Relaxed structures from a DFT study of interstitial H near the interface of Hf0.5Zr0.5O2/SiO2 on Si(001)

They can include metastable forms and reference structures, such as a clean host or a free molecule. Learned potentials proposed many of the starting structures, and made any amorphous part.

A periodic cell (H5Hf17O130Si122Zr16, charge -1), relaxed in HSE06:
290
Lattice="10.8885 0 0 0 10.8885 0 1.0861 -0.355 38.0228" pbc="T T T"
O 2.873 2.725 0.2
Si 4.047 3.853 0.307
O 8.351 8.148 0.256
Si 9.505 9.289 0.278
Si 1.613 1.72 0.429
Si 2.045 7.066 0.351
Si 4.14 9.414 0.447
Si 7.245 6.991 0.51
Si 7.535 1.827 0.623
Si 9.204 3.595 0.648
Si 0.28 8.153 1.546
Si 2.855 0.065 1.646
Si 8.517 0.033 1.735
Si 5.691 2.803 1.692
Si 3.047 5.478 1.719
Si 8.335 5.406 1.83
Si 5.665 8.204 1.757
Si 0.129 2.767 1.868
Si 4.294 1.393 3.005
Si 9.819 6.813 3.013
Si 1.555 9.536 3.014
Si 1.585 4.171 3.076
Si 4.363 6.814 3.134
Si 7.062 9.586 3.061
Si 9.809 1.308 3.215
Si 6.947 4.127 3.186
Si 5.655 0.037 4.399
Si 2.948 2.756 4.392
Si 2.937 8.198 4.399
Si 8.431 8.181 4.382
Si 8.371 2.721 4.455
Si 0.239 5.499 4.452
Si 0.28 10.845 4.508
Si 5.661 5.486 4.553
Si 1.626 1.386 5.8
Si 7.002 1.376 5.796
Si 4.269 4.096 5.819
Si 9.754 4.105 5.787
Si 1.591 6.856 5.794
Si 7.08 6.854 5.817
Si 9.756 9.511 5.811
Si 4.307 9.554 5.776
Si 8.381 0.009 7.127
Si 0.232 2.739 7.144
Si 2.971 0.031 7.169
Si 5.654 2.742 7.15
Si 2.927 5.484 7.15
Si 8.411 5.462 7.173
Si 0.225 8.169 7.174
Si 5.682 8.205 7.151
Si 4.33 1.393 8.536
Si 9.733 1.374 8.488
Si 1.577 4.127 8.504
Si 7.016 4.095 8.508
Si 4.312 6.823 8.504
Si 9.761 6.82 8.549
Si 1.588 9.542 8.508
Si 7.045 9.561 8.518
Si 11.072 -0.01 9.838
Si 2.967 2.797 9.85
Si 5.708 0.039 9.879
Si 8.362 2.719 9.862
Si 5.663 5.457 9.871
Si 11.111 5.453 9.896
Si 2.966 8.194 9.866
Si 8.382 8.187 9.89
Si 1.572 1.392 11.085
Si 9.695 4.096 11.208
Si 1.598 6.833 11.225
Si 7 6.826 11.233
Si 4.366 9.551 11.207
Si 7.039 1.373 11.298
Si 4.33 4.119 11.284
Si 9.72 9.548 11.276
Si 2.978 0.098 12.412
Si 11.067 2.664 12.445
Si 2.977 5.532 12.614
Si 8.346 5.468 12.587
Si 5.69 8.195 12.637
Si 11.121 8.182 12.586
Si 8.34 -0.029 12.703
Si 5.688 2.743 12.669
Si 1.539 4.055 13.714
Si 1.679 9.617 13.753
Si 4.288 1.326 13.939
Si 9.787 1.334 13.942
Si 9.739 6.825 13.938
Si 7.019 4.132 14.046
Si 4.264 6.939 14.057
Si 7.013 9.489 14.158
Si 2.63 2.534 15.074
Si 10.939 5.188 15.075
Si 0.565 0.193 15.168
Si 8.724 2.968 15.216
Si 3.29 8.796 15.233
Si 5.109 10.413 15.239
Si 5.856 5.784 15.324
Si 8.252 7.86 15.471
O 1.571 1.403 15.585
O 9.845 4.089 15.663
O 7.07 6.781 15.761
H 0.838 5.812 16.158
O 3.036 3.339 16.417
O 8.181 2.197 16.547
H 5.391 -0.046 16.637
O 11.219 10.271 16.57
O 5.103 5.439 16.721
O 2.511 8.695 16.699
O 8.926 8.124 16.946
Si 1.303 9.399 17.558
O 6.464 3.583 17.853
Si 7.844 2.754 18.038
Si 2.572 3.408 17.97
O 10.042 5.955 17.985
O 1.055 4.018 18.076
Si 5.306 4.676 18.128
Si 9.798 7.543 18.204
O 11.24 8.275 18.217
O 9.207 3.529 18.489
O 2.642 1.932 18.59
O 3.817 4.236 18.623
Si 10.491 4.537 18.655
O 1.971 10.301 18.713
O 7.417 1.587 19.038
O 5.941 5.592 19.29
Si 2.057 0.796 19.569
O 9.02 7.793 19.622
O 11.435 1.285 19.924
O 6.621 10.144 20.003
O 10.708 4.779 20.22
Si 7.498 0.6 20.315
O 9.1 0.305 20.439
Si 6.351 5.246 20.826
O 2.926 0.641 20.905
Si 10.355 1.065 21.084
O 7.795 4.593 21.095
Si 9.188 8.04 21.228
Hf 5.968 8.855 21.339
O 5.23 4.229 21.434
O 6.343 6.729 21.491
O 10.356 9.005 21.589
O 7.069 1.226 21.722
O 3.206 5.826 21.657
Zr 9.7 4.514 21.846
O 4.108 8.291 21.796
O 9.995 2.451 21.908
O 7.85 8.613 22.036
O 9.311 6.633 22.069
O 1.535 7.781 22.139
O 2.807 3.217 22.194
Si 3.842 4.441 22.205
O 10.99 0.322 22.375
Si 2.999 7.264 22.353
O 5.426 10.266 22.667
Hf 3.126 1.129 22.834
Zr 0.676 9.279 23.142
O 11.251 4.828 23.184
Zr 7.561 6.699 23.346
O 2.581 10.032 23.346
O 4.853 1.954 23.531
Hf 6.513 0.89 23.625
O 1.543 1.879 23.757
O 3.791 4.699 23.846
O 6.423 5.091 23.786
O 8.815 4.903 23.933
Hf 10.393 1.596 23.985
O 3.313 7.295 24.026
O 8.366 2.015 24.05
O 5.847 7.678 24.058
Hf 1.842 3.869 24.219
Zr 4.406 9.272 24.21
O 11.419 7.848 24.667
O 10.596 -0.213 24.786
Zr 10.366 6.027 24.796
O 8.698 7.454 24.829
Zr 7.437 3.656 24.999
Hf 5.002 5.988 24.989
O 6.184 10.182 25.038
O 3.698 0.411 25.215
O 10.962 3.118 25.297
O 1.329 5.511 25.5
O 6.468 1.777 25.551
O 2.682 3.053 25.927
O 5.541 4.107 25.877
Hf 2.085 7.361 26.003
Zr 4.553 2.249 26.102
O 3.655 8.773 26.075
O 6.684 6.234 26.314
O 3.662 6.067 26.479
O 8.583 9.707 26.611
O 9.73 5.986 26.678
Hf 10.464 10.459 26.827
O 1.44 0.803 26.948
O 7.97 3.712 26.901
Hf 8.246 7.56 26.853
O 1.198 9.131 26.922
Zr 2.973 10.452 26.991
Zr 6.708 10.467 26.962
O 9.931 1.496 27.088
Hf 0.882 2.725 27.175
O 4.771 0.616 27.494
O 6.535 8.625 27.744
Zr 6.424 4.78 27.83
O 4.989 3.202 28.068
O 1.804 6.907 28.061
O 7.328 1.068 28.196
O 9.896 7.881 28.151
O 10.348 3.935 28.276
Hf 8.838 2.491 28.434
O 2.248 3.703 28.365
Zr 3.164 5.489 28.451
O 7.891 6.183 28.604
O 5.072 6.086 28.722
Hf 9.853 5.864 28.855
O 10.575 10.34 28.911
O 2.754 9.709 28.973
Zr 11.634 8.522 29.052
Zr 5.677 1.725 29.348
O 7.246 3.441 29.449
O 0.859 1.877 29.465
Hf 5.974 7.762 29.632
O 5.541 -0.222 29.935
O 3.716 1.515 29.941
O 11.042 6.911 30.198
O 9.202 1.859 30.333
Hf 2.336 2.928 30.28
O 2.895 5.054 30.388
O 7.557 8.522 30.468
Hf 3.735 10.345 30.549
Zr 10.86 0.483 30.657
H 6.351 6.358 30.721
O 9.534 4.654 30.852
O 4.526 8.404 30.879
O 11.679 9.354 30.965
O 5.842 2.556 31.357
Zr 7.909 3.237 31.485
O 1.96 0.847 31.679
O 1.06 3.7 31.732
Si 7.772 8.507 32.048
Si 10.584 4.498 32.059
O 3.494 3.385 32.157
Hf 11.163 7.858 32.228
O 7.197 4.869 32.342
O 2.446 7.215 32.286
O 9.912 0.188 32.414
O 9.196 7.867 32.366
Zr 2.518 5.193 32.502
Si 4.825 2.624 32.621
O 7.507 10.002 32.577
O 11.247 5.816 32.705
O 3.302 9.842 32.694
O 7.818 1.755 32.782
O 6.561 7.66 32.851
Si 2.78 0.462 33.038
O 4.272 1.143 32.999
Hf 4.138 7.939 32.965
Si 8.457 0.313 33.087
O 4.819 5.972 33.051
O 9.836 3.584 33.201
Si 6.464 6.005 33.18
O 5.414 3.33 33.966
O 11.261 8.731 34.024
O 1.982 0.751 34.391
O 2.475 5.262 34.472
O 7.243 5.957 34.63
O 8.372 0.157 34.718
Si 10.035 3.468 34.846
O 3.483 7.669 34.847
O 11.545 2.861 35.207
O 8.822 2.596 35.433
O 9.705 4.957 35.38
O 9.343 7.504 35.389
Si 1.987 1.913 35.531
O 3.506 2.521 35.47
Si 5.125 2.804 35.481
Si 2.524 6.515 35.488
Si 10.835 8.176 35.461
O 6.24 1.609 35.641
Si 8.552 6.106 35.571
Si 7.856 1.317 35.699
O 1.032 7.044 35.85
O 5.444 3.808 36.736
O 10.867 9.254 36.717
O 1.905 1.226 37.007
O 2.969 5.943 36.955
O 7.941 6.016 37.082
O 8.166 0.848 37.207
H 10.765 3.661 37.339
H 5.876 9.643 37.269
O 4.137 7.937 37.999

A periodic cell (H5Hf17O130Si122Zr16, charge -1), relaxed in HSE06:
290
Lattice="10.8885 0 0 0 10.8885 0 1.0861 -0.355 38.0228" pbc="T T T"
O 2.865 2.749 0.182
O 8.321 8.149 0.229
Si 9.461 9.305 0.247
Si 4.037 3.879 0.292
Si 1.585 1.771 0.403
Si 2.003 7.08 0.382
Si 4.107 9.419 0.431
Si 7.226 6.981 0.477
Si 7.535 1.863 0.565
Si 9.2 3.627 0.617
Si 0.241 8.183 1.54
Si 2.822 0.087 1.613
Si 8.482 0.055 1.699
Si 5.682 2.812 1.657
Si 3.03 5.489 1.723
Si 5.645 8.206 1.727
Si 8.319 5.418 1.817
Si 0.107 2.793 1.86
Si 4.276 1.405 2.975
Si 9.794 6.83 3.005
Si 1.531 9.56 2.998
Si 7.039 9.596 3.033
Si 1.568 4.183 3.076
Si 4.35 6.827 3.126
Si 9.783 1.319 3.189
Si 6.931 4.131 3.165
Si 5.632 0.045 4.376
Si 8.352 2.728 4.439
Si 2.934 2.763 4.379
Si 0.219 5.514 4.443
Si 2.916 8.214 4.382
Si 8.406 8.196 4.369
Si 0.256 -0.027 4.493
Si 5.646 5.492 4.539
Si 1.609 1.395 5.789
Si 6.982 1.381 5.779
Si 4.254 4.103 5.808
Si 9.736 4.113 5.775
Si 1.574 6.868 5.784
Si 7.061 6.861 5.806
Si 9.737 9.522 5.799
Si 4.288 9.564 5.762
Si 8.361 0.017 7.117
Si 0.214 2.748 7.133
Si 5.639 2.746 7.141
Si 2.911 5.492 7.139
Si 5.662 8.211 7.139
Si 2.952 0.037 7.16
Si 8.393 5.469 7.164
Si 0.207 8.178 7.165
Si 4.314 1.396 8.529
Si 9.716 1.38 8.48
Si 1.561 4.133 8.496
Si 7.001 4.099 8.501
Si 4.295 6.828 8.497
Si 9.746 6.824 8.541
Si 1.572 9.546 8.503
Si 7.027 9.565 8.509
Si 11.055 -0.005 9.832
Si 2.953 2.8 9.842
Si 5.691 0.038 9.876
Si 8.347 2.723 9.859
Si 5.647 5.46 9.865
Si 11.097 5.457 9.892
Si 2.95 8.196 9.864
Si 8.365 8.191 9.882
Si 1.56 1.394 11.079
Si 9.683 4.097 11.207
Si 1.585 6.833 11.225
Si 6.986 6.827 11.23
Si 4.353 9.547 11.211
Si 7.024 1.373 11.295
Si 4.314 4.12 11.28
Si 9.704 9.55 11.271
Si 2.963 0.099 12.41
Si 11.06 2.666 12.444
Si 2.964 5.529 12.617
Si 8.332 5.471 12.585
Si 5.678 8.187 12.646
Si 11.105 8.184 12.583
Si 8.325 -0.03 12.701
Si 5.671 2.742 12.666
Si 1.53 4.052 13.723
Si 1.666 9.615 13.751
Si 4.272 1.324 13.94
Si 9.779 1.331 13.936
Si 9.727 6.825 13.938
Si 7.005 4.131 14.042
Si 4.253 6.926 14.071
Si 7.003 9.485 14.164
Si 2.618 2.526 15.087
Si 10.927 5.188 15.077
Si 0.552 0.186 15.171
Si 8.715 2.969 15.201
Si 3.275 8.787 15.231
Si 5.093 10.408 15.238
Si 5.846 5.768 15.347
Si 8.243 7.851 15.482
O 1.556 1.397 15.594
O 9.829 4.091 15.66
O 7.055 6.777 15.764
H 0.817 5.81 16.168
O 3.03 3.318 16.438
O 8.171 2.194 16.528
H 5.371 -0.049 16.637
O 11.203 10.258 16.571
O 2.492 8.68 16.695
O 5.132 5.41 16.762
O 8.913 8.091 16.964
Si 1.285 9.381 17.556
O 6.464 3.531 17.905
Si 7.856 2.713 18.034
Si 2.57 3.383 17.993
O 10.041 5.927 18.02
O 1.057 4 18.103
Si 5.316 4.636 18.167
Si 9.788 7.515 18.223
O 11.225 8.258 18.222
O 9.213 3.492 18.495
O 2.63 1.908 18.616
O 3.821 4.203 18.648
Si 10.49 4.506 18.684
O 1.96 10.278 18.713
O 7.465 1.496 18.989
O 5.948 5.535 19.349
Si 2.049 0.761 19.585
O 9.012 7.76 19.644
O 11.434 1.241 19.969
O 6.654 10.076 20.001
Si 7.515 0.547 20.292
O 10.701 4.729 20.253
O 9.107 0.259 20.491
O 2.926 0.588 20.916
Si 6.385 5.182 20.878
Si 10.363 1.022 21.138
O 7.826 4.526 21.144
Si 9.2 7.991 21.251
Hf 6.002 8.794 21.343
O 5.282 4.156 21.509
O 6.382 6.664 21.548
O 10.397 8.925 21.597
O 7.046 1.222 21.667
O 3.264 5.741 21.742
Zr 9.728 4.464 21.902
O 4.157 8.214 21.938
O 10.03 2.413 21.959
O 9.306 6.585 22.094
O 7.868 8.587 22.066
O 2.85 3.143 22.241
O 1.564 7.673 22.206
Si 3.896 4.354 22.285
O 10.972 0.254 22.425
Si 3.026 7.17 22.44
O 5.429 10.249 22.604
Hf 3.12 1.04 22.85
O 11.285 4.81 23.225
Zr 0.685 9.201 23.181
O 2.571 9.949 23.304
Zr 7.6 6.642 23.412
Hf 6.573 0.855 23.571
O 4.888 1.933 23.597
O 1.554 1.816 23.77
O 3.846 4.578 23.937
O 6.477 5.022 23.887
O 8.867 4.876 24.022
Hf 10.421 1.502 24.072
O 8.401 1.96 24.052
O 3.357 7.189 24.104
O 5.893 7.609 24.116
Zr 4.43 9.191 24.162
Hf 1.827 3.821 24.254
O 11.48 7.79 24.727
O 10.656 10.569 24.824
Zr 10.435 5.999 24.885
O 8.753 7.42 24.881
O 6.152 10.18 24.93
O 3.661 0.358 25.075
Zr 7.497 3.607 25.1
Hf 5.053 5.924 25.074
O 10.986 3.065 25.34
O 1.414 5.465 25.538
O 6.557 1.688 25.567
Zr 4.523 2.223 25.756
O 2.686 2.988 25.965
O 5.574 4.02 25.992
Hf 2.165 7.322 26.091
O 3.727 8.783 26.065
O 6.719 6.259 26.401
O 8.499 9.845 26.421
O 3.777 6.073 26.602
Zr 6.754 -0.244 26.809
O 9.89 6.061 26.798
O 1.412 0.751 26.934
Hf 8.324 7.63 26.884
O 1.336 9.132 26.898
Hf 10.445 10.313 26.872
Zr 2.994 10.494 26.929
O 7.979 3.746 26.984
O 9.878 1.39 27.108
Hf 0.923 2.673 27.258
O 4.666 0.932 27.381
O 6.552 8.799 27.661
O 9.995 8.359 27.809
Zr 6.542 4.968 28.01
O 1.872 6.88 28.14
O 10.345 3.813 28.228
O 7.215 1.116 28.255
O 2.247 3.79 28.388
Hf 8.834 2.429 28.453
O 4.91 3.724 28.551
Zr 3.37 5.479 28.584
O 8.104 6.216 28.62
Hf 10.029 5.701 28.924
O 5.229 6.432 28.939
O 2.793 9.716 28.909
Zr 0.848 8.594 29.012
O 10.686 10.42 28.988
Zr 5.576 1.915 29.282
O 0.94 1.903 29.461
O 7.279 3.437 29.482
Hf 5.769 8.369 29.491
O 5.363 10.477 29.71
O 3.719 1.531 29.988
O 10.832 7.176 30.107
H 11.42 4.869 30.214
O 9.275 1.865 30.349
Hf 2.355 3.02 30.31
O 2.925 5.134 30.48
O 7.379 8.245 30.482
Hf 3.554 10.364 30.59
Zr 10.921 0.531 30.695
O 9.336 4.667 30.768
O 4.39 8.492 30.988
O 1.039 9.386 30.962
O 5.864 2.476 31.347
Zr 7.922 3.259 31.518
O 2.006 0.856 31.714
Si 10.692 4.514 31.691
O 1.138 3.55 31.912
Si 7.716 8.42 32.047
O 3.567 3.429 32.14
O 7.009 4.926 32.196
Hf 11.166 7.891 32.175
O 9.172 7.874 32.333
O 9.891 0.065 32.377
O 2.397 7.236 32.371
O 7.458 9.96 32.447
O 11.268 5.828 32.475
Si 4.859 2.626 32.614
Zr 2.51 5.187 32.579
O 7.84 1.702 32.739
O 6.499 7.604 32.85
O 3.273 9.874 32.819
Si 8.428 0.241 33.028
O 9.804 3.671 32.978
Hf 4.058 7.977 33.047
Si 2.794 0.501 33.105
O 4.284 1.174 33.057
O 4.72 5.982 33.111
Si 6.365 5.962 33.209
O 5.456 3.358 33.95
O 11.209 8.706 34.003
O 1.956 0.797 34.421
O 2.378 5.279 34.535
Si 10.02 3.5 34.62
O 7.193 5.879 34.614
O 8.291 0.091 34.658
O 3.41 7.682 34.93
O 11.524 2.929 35.087
O 8.837 2.573 35.214
O 9.675 4.954 35.251
O 3.5 2.585 35.435
O 9.267 7.503 35.354
Si 10.758 8.181 35.442
Si 1.958 2.012 35.499
Si 5.129 2.832 35.462
Si 8.526 6.075 35.526
Si 2.436 6.532 35.545
Si 7.866 1.33 35.599
O 6.245 1.634 35.614
O 11.83 7.06 35.893
O 5.441 3.832 36.722
O 10.786 9.28 36.682
O 1.854 1.355 36.989
O 2.881 5.941 37.003
O 8.228 0.927 37.116
O 7.954 5.972 37.053
H 5.838 9.636 37.243
H 10.743 3.688 37.298
O 4.104 7.934 37.999

A periodic cell (H5Hf17O130Si122Zr16, net moment 1 μB), relaxed in HSE06:
290
Lattice="10.8885 0 0 0 10.8885 0 1.0861 -0.355 38.0228" pbc="T T T"
O 2.881 2.718 0.163
O 8.326 8.087 0.212
Si 4.054 3.844 0.302
Si 9.465 9.245 0.272
Si 1.623 1.719 0.432
Si 2.013 7.039 0.386
Si 4.114 9.375 0.44
Si 7.202 6.956 0.507
Si 7.511 1.773 0.591
Si 9.184 3.546 0.633
Si 2.841 0.04 1.635
Si 0.249 8.133 1.552
Si 8.491 -0.005 1.725
Si 5.684 2.766 1.675
Si 3.036 5.449 1.727
Si 8.313 5.366 1.804
Si 5.641 8.179 1.76
Si 0.116 2.74 1.863
Si 4.281 1.366 2.995
Si 9.791 6.778 3.003
Si 1.535 9.518 3.009
Si 1.569 4.143 3.078
Si 4.348 6.786 3.14
Si 7.043 9.555 3.061
Si 9.794 1.273 3.2
Si 6.936 4.09 3.173
Si 5.639 0.012 4.395
Si 2.935 2.727 4.387
Si 8.361 2.69 4.445
Si 0.221 5.474 4.445
Si 8.412 8.149 4.378
Si 2.919 8.176 4.394
Si 5.651 5.452 4.546
Si 0.264 10.82 4.505
Si 6.991 1.35 5.789
Si 1.613 1.359 5.796
Si 4.257 4.067 5.813
Si 9.742 4.077 5.78
Si 1.574 6.831 5.788
Si 7.065 6.822 5.814
Si 4.292 9.529 5.771
Si 9.741 9.482 5.805
Si 8.369 -0.017 7.12
Si 0.221 2.715 7.138
Si 5.644 2.716 7.145
Si 2.915 5.46 7.141
Si 5.669 8.178 7.144
Si 2.959 0.005 7.166
Si 8.401 5.435 7.169
Si 0.213 8.144 7.17
Si 9.723 1.349 8.482
Si 4.321 1.367 8.531
Si 1.567 4.103 8.498
Si 7.006 4.069 8.503
Si 4.3 6.798 8.497
Si 9.751 6.793 8.544
Si 1.577 9.516 8.504
Si 7.033 9.535 8.511
Si 11.063 -0.033 9.832
Si 2.96 2.773 9.843
Si 5.7 0.014 9.875
Si 8.354 2.695 9.857
Si 5.654 5.434 9.864
Si 11.104 5.43 9.892
Si 2.958 8.17 9.861
Si 8.373 8.165 9.883
Si 1.566 1.368 11.078
Si 9.689 4.072 11.202
Si 1.592 6.811 11.222
Si 6.992 6.804 11.226
Si 4.359 9.525 11.205
Si 7.033 1.348 11.293
Si 4.323 4.096 11.277
Si 9.712 9.526 11.27
Si 2.972 0.076 12.407
Si 11.065 2.642 12.438
Si 2.973 5.509 12.608
Si 8.342 5.451 12.578
Si 5.686 8.171 12.635
Si 11.116 8.164 12.581
Si 8.336 -0.051 12.699
Si 5.682 2.721 12.661
Si 1.536 4.033 13.707
Si 1.673 9.597 13.752
Si 4.284 1.304 13.933
Si 9.787 1.313 13.935
Si 9.735 6.806 13.931
Si 7.015 4.114 14.034
Si 4.26 6.914 14.055
Si 7.01 9.467 14.155
Si 2.629 2.514 15.069
Si 10.939 5.17 15.064
Si 0.565 0.176 15.169
Si 8.726 2.957 15.194
Si 3.287 8.771 15.227
Si 5.104 10.391 15.233
Si 5.856 5.762 15.322
Si 8.251 7.838 15.468
O 1.57 1.388 15.59
O 9.844 4.074 15.659
O 7.069 6.759 15.762
H 0.838 5.791 16.15
O 3.044 3.323 16.411
O 8.177 2.193 16.528
H 5.384 -0.068 16.633
O 11.223 10.255 16.576
O 5.117 5.416 16.73
O 2.509 8.666 16.697
O 8.924 8.097 16.95
Si 1.305 9.373 17.553
O 6.483 3.572 17.891
Si 7.86 2.733 18.021
Si 2.586 3.382 17.963
O 10.051 5.929 17.986
O 1.07 3.99 18.087
Si 5.313 4.657 18.134
Si 9.802 7.516 18.2
O 11.239 8.257 18.224
O 9.224 3.495 18.496
O 2.664 1.904 18.578
O 3.827 4.208 18.63
Si 10.504 4.511 18.649
O 1.984 10.268 18.716
O 7.442 1.536 18.994
O 5.928 5.578 19.314
Si 2.079 0.769 19.554
O 9.026 7.749 19.63
O 0.574 1.264 19.923
O 6.651 10.101 19.983
O 10.712 4.761 20.22
Si 7.528 0.562 20.27
O 9.127 0.272 20.424
Si 6.367 5.222 20.833
O 2.949 0.621 20.897
Si 10.376 1.041 21.069
O 7.815 4.583 21.11
Si 9.205 8.011 21.228
Hf 5.99 8.826 21.32
O 5.281 4.187 21.48
O 6.351 6.693 21.527
O 10.386 8.965 21.58
O 7.098 1.211 21.671
O 3.26 5.78 21.736
Zr 9.714 4.492 21.838
O 10.025 2.432 21.895
O 4.143 8.256 21.93
O 7.859 8.591 22.03
O 9.331 6.616 22.101
O 2.856 3.18 22.222
O 1.548 7.702 22.2
Si 3.902 4.391 22.259
O 10.99 0.295 22.372
Si 3.018 7.21 22.428
O 5.443 10.263 22.613
Hf 3.159 1.077 22.823
Zr 0.691 9.255 23.141
O 11.27 4.82 23.178
O 2.573 9.992 23.286
Zr 7.571 6.663 23.363
Hf 6.591 0.866 23.565
O 4.93 1.959 23.564
O 1.578 1.847 23.758
O 3.85 4.613 23.916
O 6.449 5.045 23.884
Hf 10.427 1.582 23.965
O 8.405 2.016 24.028
O 8.838 4.908 23.976
O 3.334 7.232 24.1
O 5.87 7.626 24.098
Hf 1.843 3.858 24.21
Zr 4.428 9.229 24.168
O 11.457 7.88 24.715
O 10.633 -0.209 24.799
Zr 10.423 6.065 24.755
O 8.709 7.487 24.823
O 6.243 10.172 24.947
O 3.734 0.332 25.037
Zr 7.47 3.63 25.056
Hf 5.029 5.957 25.058
O 10.98 3.107 25.292
O 1.371 5.533 25.481
O 6.574 1.708 25.566
Zr 4.479 2.185 25.753
O 2.65 3.093 25.958
O 5.592 4.089 26.044
Hf 2.136 7.373 26.065
O 3.704 8.802 26.079
O 6.686 6.348 26.399
O 3.739 6.088 26.59
O 9.784 6.052 26.646
O 8.622 9.794 26.584
Zr 6.795 -0.197 26.811
Hf 8.295 7.647 26.822
Hf 10.534 10.47 26.83
O 1.262 9.157 26.947
Zr 3.065 10.565 26.941
O 1.445 0.825 26.961
O 7.995 3.785 26.959
O 9.94 1.509 27.117
Hf 0.926 2.76 27.17
O 4.822 0.82 27.434
O 6.56 8.842 27.683
Zr 6.483 4.955 27.916
O 1.838 6.873 28.11
O 9.961 7.973 28.093
O 7.307 1.181 28.25
O 10.395 3.965 28.274
Hf 8.872 2.564 28.404
O 2.236 3.772 28.414
Zr 3.336 5.487 28.55
O 4.894 3.72 28.559
O 8.037 6.178 28.624
Hf 9.98 5.926 28.752
O 5.185 6.432 28.93
Zr 0.833 8.555 29.039
O 2.78 9.716 28.956
O 10.615 10.363 28.952
Zr 5.605 1.914 29.214
O 0.877 1.902 29.509
O 7.296 3.502 29.479
Hf 5.755 8.342 29.473
O 5.43 10.466 29.773
O 3.746 1.525 29.952
O 11.03 6.987 30.206
Hf 2.357 2.976 30.288
O 9.199 1.899 30.359
O 2.874 5.128 30.459
O 7.281 8.039 30.587
Hf 3.619 10.379 30.583
Zr 10.916 0.482 30.669
O 9.504 4.655 30.899
O 4.402 8.48 31.006
O 0.912 9.393 30.983
O 5.884 2.585 31.344
H 7.324 5.818 31.255
Zr 7.997 3.143 31.419
O 1.998 0.889 31.689
O 1.052 3.711 31.759
O 7.103 5.26 32.017
Si 10.572 4.508 32.086
Si 7.703 8.468 32.08
O 3.518 3.418 32.155
Hf 11.153 7.885 32.211
O 9.159 7.905 32.325
O 7.494 10.036 32.325
O 9.908 0.164 32.398
O 2.373 7.241 32.361
Zr 2.482 5.204 32.538
Si 4.853 2.649 32.601
O 11.213 5.838 32.719
O 7.827 1.738 32.763
O 3.242 9.892 32.796
Si 8.436 0.276 33.029
O 4.299 1.171 32.995
O 6.531 7.743 33.038
Si 2.79 0.53 33.077
O 4.776 6.026 33.08
Hf 4.013 8.016 33.058
O 9.793 3.601 33.215
Si 6.378 6.106 33.267
O 5.472 3.378 33.931
O 11.19 8.718 34.022
O 1.964 0.817 34.397
O 2.462 5.249 34.498
O 8.251 0.055 34.64
O 7.268 5.758 34.561
Si 10.03 3.426 34.863
O 3.406 7.665 34.924
O 11.559 2.9 35.198
O 9.274 7.445 35.332
O 8.855 2.468 35.373
O 3.528 2.566 35.422
O 9.665 4.886 35.441
Si 2.006 1.968 35.545
Si 5.149 2.832 35.459
Si 2.453 6.487 35.538
Si 10.763 8.141 35.452
O 6.234 1.607 35.587
Si 8.527 6.04 35.59
Si 7.832 1.238 35.661
O 11.83 6.99 35.829
O 5.47 3.811 36.723
O 10.799 9.215 36.698
O 1.921 1.258 36.996
O 2.884 5.909 36.994
O 7.853 6.009 37.061
O 8.142 0.779 37.166
H 10.752 3.604 37.325
H 5.847 9.588 37.25
O 4.115 7.89 37.99
